Relaxed structures from a DFT study of Sb on P's site at the intrinsic stacking fault on (111) in GaP (F-43m)

They can include metastable forms, forms that only their symmetry keeps from distorting, and reference structures, such as a clean host or a free molecule. Many lattices were held, and may come from another functional. Learned potentials proposed many of the starting structures, and made any amorphous part.

A periodic cell with the fault and a point defect at one site (96 Ga, 95 P and 1 Sb atoms), relaxed in r2SCAN:
192
Lattice="11.5961 -6.695 0 0 13.3901 0 0 0 25.2799" pbc="T T T"
Sb 0 0.001 2.349
P 7.731 0.001 2.343
P 3.865 6.696 2.343
P 5.805 -3.35 2.35
P 9.641 -3.301 2.352
P 3.915 -0.002 2.352
P 5.792 3.345 2.351
P 9.636 3.306 2.351
P 1.955 3.393 2.352
P 0 6.703 2.351
P 7.68 6.694 2.351
P 1.96 10.001 2.351
Ga 7.734 -4.464 3.145
Ga 5.828 -1.123 3.141
Ga 9.655 -1.085 3.142
Ga 3.863 2.231 3.146
Ga 7.709 2.211 3.141
Ga 1.941 5.61 3.142
Ga 5.768 5.572 3.141
Ga 0 8.931 3.145
Ga 3.887 8.906 3.141
Ga 2.084 -1.202 3.204
Ga 0 2.408 3.204
Ga 9.512 5.493 3.204
P 7.729 -4.462 5.511
P 5.802 -1.119 5.511
P 9.665 -1.11 5.511
P 3.867 2.234 5.511
P 7.726 2.231 5.511
P 1.931 5.585 5.511
P 5.794 5.576 5.511
P 0 8.925 5.511
P 3.87 8.926 5.511
P 1.962 -1.132 5.553
P 0 2.265 5.553
P 9.634 5.563 5.553
Ga 9.658 -5.576 6.298
Ga 3.887 -2.243 6.332
Ga 7.735 -2.228 6.3
Ga 1.938 1.119 6.298
Ga 5.798 1.112 6.3
Ga 9.659 1.119 6.3
Ga 0 4.488 6.332
Ga 3.861 4.467 6.3
Ga 7.71 4.452 6.332
Ga 1.937 7.814 6.3
Ga 5.798 7.807 6.3
Ga 0 11.154 6.298
P 9.663 -5.578 8.665
P 3.877 -2.238 8.688
P 7.733 -2.232 8.666
P 1.933 1.117 8.665
P 5.796 1.115 8.666
P 9.663 1.118 8.666
P 0 4.477 8.688
P 3.863 4.463 8.666
P 7.719 4.457 8.688
P 1.933 7.813 8.666
P 5.799 7.81 8.666
P 0 11.158 8.664
Ga 5.808 -3.353 9.47
Ga 9.664 -3.346 9.461
Ga 0 0 9.456
Ga 3.866 0 9.461
Ga 7.731 0 9.459
Ga 1.933 3.349 9.461
Ga 5.788 3.342 9.47
Ga 9.663 3.348 9.461
Ga 0 6.707 9.47
Ga 3.865 6.695 9.459
Ga 7.73 6.695 9.461
Ga 1.933 10.043 9.461
P 5.802 -3.349 11.843
P 9.663 -3.348 11.836
P 0 0 11.833
P 3.865 0.001 11.836
P 7.731 0 11.835
P 1.933 3.347 11.836
P 5.794 3.346 11.843
P 9.664 3.347 11.836
P 0 6.699 11.843
P 3.865 6.695 11.835
P 7.731 6.696 11.836
P 1.932 10.042 11.836
Ga 9.664 -5.58 12.631
Ga 3.865 -2.231 12.626
Ga 7.733 -2.231 12.633
Ga 1.932 1.115 12.631
Ga 5.798 1.114 12.633
Ga 9.661 1.117 12.633
Ga 0 4.463 12.627
Ga 3.863 4.464 12.633
Ga 7.731 4.464 12.627
Ga 1.934 7.812 12.633
Ga 5.798 7.809 12.633
Ga 0 11.159 12.631
P 9.664 -5.578 15.006
P 3.864 -2.229 15.001
P 7.731 -2.229 15.007
P 1.933 1.117 15.006
P 5.8 1.117 15.007
P 9.663 1.117 15.007
P 0 4.463 15.002
P 3.866 4.466 15.007
P 7.733 4.466 15.001
P 1.934 7.812 15.007
P 5.798 7.812 15.007
P 0.001 11.16 15.006
Ga 5.795 -3.344 15.79
Ga 9.665 -3.345 15.794
Ga 0.001 0.001 15.797
Ga 3.866 0.001 15.793
Ga 7.731 0.001 15.798
Ga 1.933 3.35 15.794
Ga 9.664 3.35 15.793
Ga 5.802 3.351 15.791
Ga 0 6.693 15.791
Ga 3.866 6.697 15.798
Ga 7.731 6.696 15.793
Ga 1.934 10.045 15.793
P 5.792 -3.342 18.153
P 9.663 -3.346 18.157
P 0 0.001 18.161
P 3.866 0.002 18.157
P 7.731 0.002 18.162
P 1.933 3.349 18.157
P 9.663 3.348 18.157
P 5.804 3.353 18.153
P 0 6.689 18.153
P 3.865 6.697 18.163
P 7.73 6.697 18.157
P 1.932 10.043 18.156
Ga 7.723 -4.458 18.932
Ga 1.934 -1.116 18.944
Ga 5.797 -1.113 18.947
Ga 9.663 -1.116 18.947
Ga 0 2.235 18.944
Ga 3.872 2.237 18.932
Ga 7.732 2.234 18.947
Ga 1.933 5.579 18.948
Ga 5.799 5.582 18.947
Ga 9.662 5.579 18.944
Ga 0 8.92 18.932
Ga 3.864 8.929 18.947
P 7.715 -4.453 21.292
P 1.933 -1.115 21.309
P 5.797 -1.112 21.314
P 9.662 -1.116 21.314
P 0 2.234 21.309
P 3.88 2.242 21.293
P 7.733 2.233 21.314
P 1.933 5.578 21.314
P 5.799 5.583 21.314
P 9.663 5.58 21.309
P 0 8.91 21.292
P 3.863 8.928 21.314
Ga 9.643 -5.566 22.07
Ga 3.864 -2.23 22.101
Ga 7.729 -2.229 22.101
Ga 1.953 1.129 22.071
Ga 5.799 1.119 22.101
Ga 9.664 1.115 22.101
Ga 0 4.464 22.102
Ga 3.868 4.466 22.101
Ga 7.732 4.466 22.102
Ga 1.932 7.81 22.101
Ga 5.796 7.814 22.101
Ga 0 11.136 22.07
P 9.638 -5.563 24.425
P 1.958 1.132 24.426
P 0 11.13 24.425
P 3.868 -2.232 24.47
P 7.731 -2.231 24.469
P 5.797 1.117 24.469
P 9.663 1.118 24.469
P 0 4.468 24.47
P 3.865 4.464 24.469
P 7.727 4.463 24.47
P 1.932 7.813 24.469
P 5.799 7.812 24.469
Ga 0 0.001 25.071
Ga 5.801 -3.348 25.263
Ga 9.667 -3.343 25.26
Ga 3.867 -0.004 25.259
Ga 7.73 0.001 25.256
Ga 5.795 3.347 25.263
Ga 1.929 3.353 25.259
Ga 9.658 3.35 25.259
Ga 0 6.7 25.263
Ga 3.865 6.697 25.256
Ga 7.729 6.692 25.259
Ga 1.938 10.046 25.26

A periodic cell with the fault and a point defect at one site (96 Ga, 95 P and 1 Sb atoms), relaxed in r2SCAN:
192
Lattice="11.5961 -6.695 0 0 13.3901 0 0 0 25.2799" pbc="T T T"
Ga 4.017 -0.087 0.048
Ga 1.932 3.524 0.048
Ga 11.444 6.608 0.048
P 5.803 -3.348 2.355
P 9.661 -3.346 2.354
P 3.894 -0.017 2.397
P 7.734 -0.004 2.355
P 5.799 3.349 2.355
P 9.658 3.347 2.355
P 1.932 3.381 2.397
P 0.001 6.7 2.355
P 3.863 6.7 2.355
P 7.727 6.691 2.355
P 11.567 6.679 2.397
P 1.932 10.041 2.354
Ga 11.591 -4.46 3.142
Ga 9.667 -1.114 3.144
Ga 3.869 2.234 3.142
Ga 7.73 2.227 3.144
Ga 11.592 2.234 3.144
Ga 5.794 5.582 3.144
Ga 3.869 8.929 3.144
Ga 7.731 8.922 3.144
Ga 1.933 12.269 3.142
Ga 5.819 -1.128 3.177
Ga 1.932 5.603 3.177
Ga 9.643 5.568 3.177
P 7.733 -4.465 5.511
P 1.933 -1.117 5.51
P 5.809 -1.123 5.534
P 9.666 -1.117 5.511
P -0.001 2.232 5.51
P 3.866 2.232 5.51
P 7.729 2.23 5.511
P 1.932 5.591 5.534
P 5.796 5.578 5.511
P 9.653 5.573 5.534
P 0 8.929 5.511
P 3.866 8.929 5.511
Ga 9.663 -5.579 6.302
Ga 3.865 -2.232 6.302
Ga 7.74 -2.237 6.309
Ga 1.933 1.116 6.297
Ga 5.798 1.115 6.302
Ga 9.663 1.116 6.296
Ga 0 4.463 6.302
Ga 3.865 4.463 6.302
Ga 7.722 4.458 6.309
Ga 1.933 7.822 6.309
Ga 5.798 7.81 6.296
Ga 0 11.158 6.302
P 9.665 -5.578 8.666
P 3.865 -2.232 8.666
P 7.735 -2.234 8.671
P 1.934 1.116 8.662
P 5.798 1.117 8.666
P 9.663 1.116 8.661
P 0 4.462 8.666
P 3.866 4.462 8.666
P 7.727 4.461 8.671
P 1.933 7.815 8.671
P 5.799 7.81 8.661
P 0.002 11.159 8.665
Ga 5.798 -3.349 9.454
Ga 9.666 -3.349 9.462
Ga 0.001 0 9.456
Ga 3.866 0 9.457
Ga 7.732 0.001 9.455
Ga 1.933 3.347 9.457
Ga 5.797 3.346 9.463
Ga 9.665 3.347 9.455
Ga -0.001 6.695 9.454
Ga 3.867 6.695 9.455
Ga 7.731 6.696 9.455
Ga 1.933 10.045 9.462
P 5.798 -3.348 11.829
P 9.664 -3.347 11.836
P 0.001 0.001 11.832
P 3.865 0 11.832
P 7.732 0.002 11.83
P 1.933 3.347 11.832
P 5.799 3.348 11.836
P 9.665 3.347 11.83
P -0.001 6.695 11.83
P 3.868 6.695 11.83
P 7.731 6.697 11.83
P 1.933 10.043 11.836
Ga 9.664 -5.58 12.626
Ga 3.867 -2.232 12.626
Ga 7.728 -2.23 12.622
Ga 1.933 1.116 12.629
Ga 5.799 1.115 12.626
Ga 9.664 1.116 12.627
Ga 0.001 4.464 12.626
Ga 3.865 4.464 12.626
Ga 7.734 4.465 12.623
Ga 1.933 7.808 12.622
Ga 5.799 7.811 12.627
Ga 0 11.159 12.626
P 9.664 -5.577 15.001
P 3.866 -2.232 15
P 7.725 -2.226 14.995
P 1.934 1.117 15.004
P 5.8 1.118 15
P 9.665 1.117 15.003
P 0 4.465 15
P 3.867 4.465 15
P 7.739 4.469 14.996
P 1.934 7.804 14.996
P 5.8 7.812 15.003
P 0.001 11.159 15.001
Ga 5.798 -3.346 15.793
Ga 9.657 -3.341 15.778
Ga 0 0 15.791
Ga 3.868 0 15.79
Ga 7.731 0.003 15.792
Ga 9.666 3.349 15.793
Ga 1.934 3.351 15.79
Ga 5.807 3.354 15.778
Ga 0.001 6.695 15.793
Ga 3.868 6.695 15.793
Ga 7.733 6.698 15.793
Ga 1.934 10.035 15.778
P 9.648 -3.337 18.137
P 5.814 3.358 18.137
P 1.933 10.026 18.137
P 5.796 -3.346 18.158
P 0 0.001 18.154
P 3.866 0.001 18.153
P 7.73 0.003 18.158
P 1.933 3.349 18.153
P 9.666 3.349 18.158
P -0.001 6.694 18.158
P 3.867 6.694 18.158
P 7.732 6.698 18.158
Ga 7.729 -4.461 18.945
Ga 11.576 -4.45 18.914
Ga 5.798 -1.114 18.945
Ga 9.661 -1.114 18.945
Ga 3.886 2.245 18.914
Ga 7.733 2.234 18.945
Ga 1.933 5.58 18.945
Ga 5.801 5.581 18.945
Ga 9.664 5.581 18.946
Ga 0.001 8.926 18.946
Ga 3.865 8.925 18.945
Ga 1.933 12.252 18.915
P 7.731 -4.462 21.313
P 11.57 -4.448 21.27
P 5.801 -1.117 21.313
P 9.664 -1.116 21.313
P 3.891 2.248 21.269
P 7.729 2.233 21.313
P 1.932 5.584 21.314
P 5.797 5.58 21.313
P 9.66 5.578 21.314
P 0 8.928 21.313
P 3.864 8.929 21.313
P 1.932 12.246 21.27
Ga 1.933 1.117 21.916
Ga 3.87 -2.229 22.103
Ga 7.734 -2.232 22.107
Ga 5.799 1.112 22.103
Ga 9.663 1.117 22.1
Ga 0.004 4.467 22.103
Ga 3.861 4.468 22.103
Ga 7.727 4.463 22.107
Ga 11.591 4.465 22.104
Ga 1.933 7.816 22.107
Ga 5.797 7.812 22.1
Ga 9.661 7.807 22.104
P 7.737 -2.235 24.474
P 11.573 -2.186 24.476
Sb 1.932 1.117 24.474
P 5.847 1.114 24.475
P 9.663 1.116 24.468
P 11.567 4.422 24.476
P 3.887 4.51 24.475
P 7.723 4.46 24.475
P 1.932 7.82 24.475
P 5.797 7.812 24.467
P 9.612 7.808 24.476
P 3.893 11.118 24.475
Ga 9.666 -3.349 25.269
Ga 7.76 -0.008 25.265
Ga 11.588 0.031 25.265
Ga 5.794 3.347 25.269
Ga 9.64 3.326 25.266
Ga 3.873 6.726 25.265
Ga 7.699 6.687 25.266
Ga 1.933 10.048 25.269
Ga 5.82 10.022 25.265
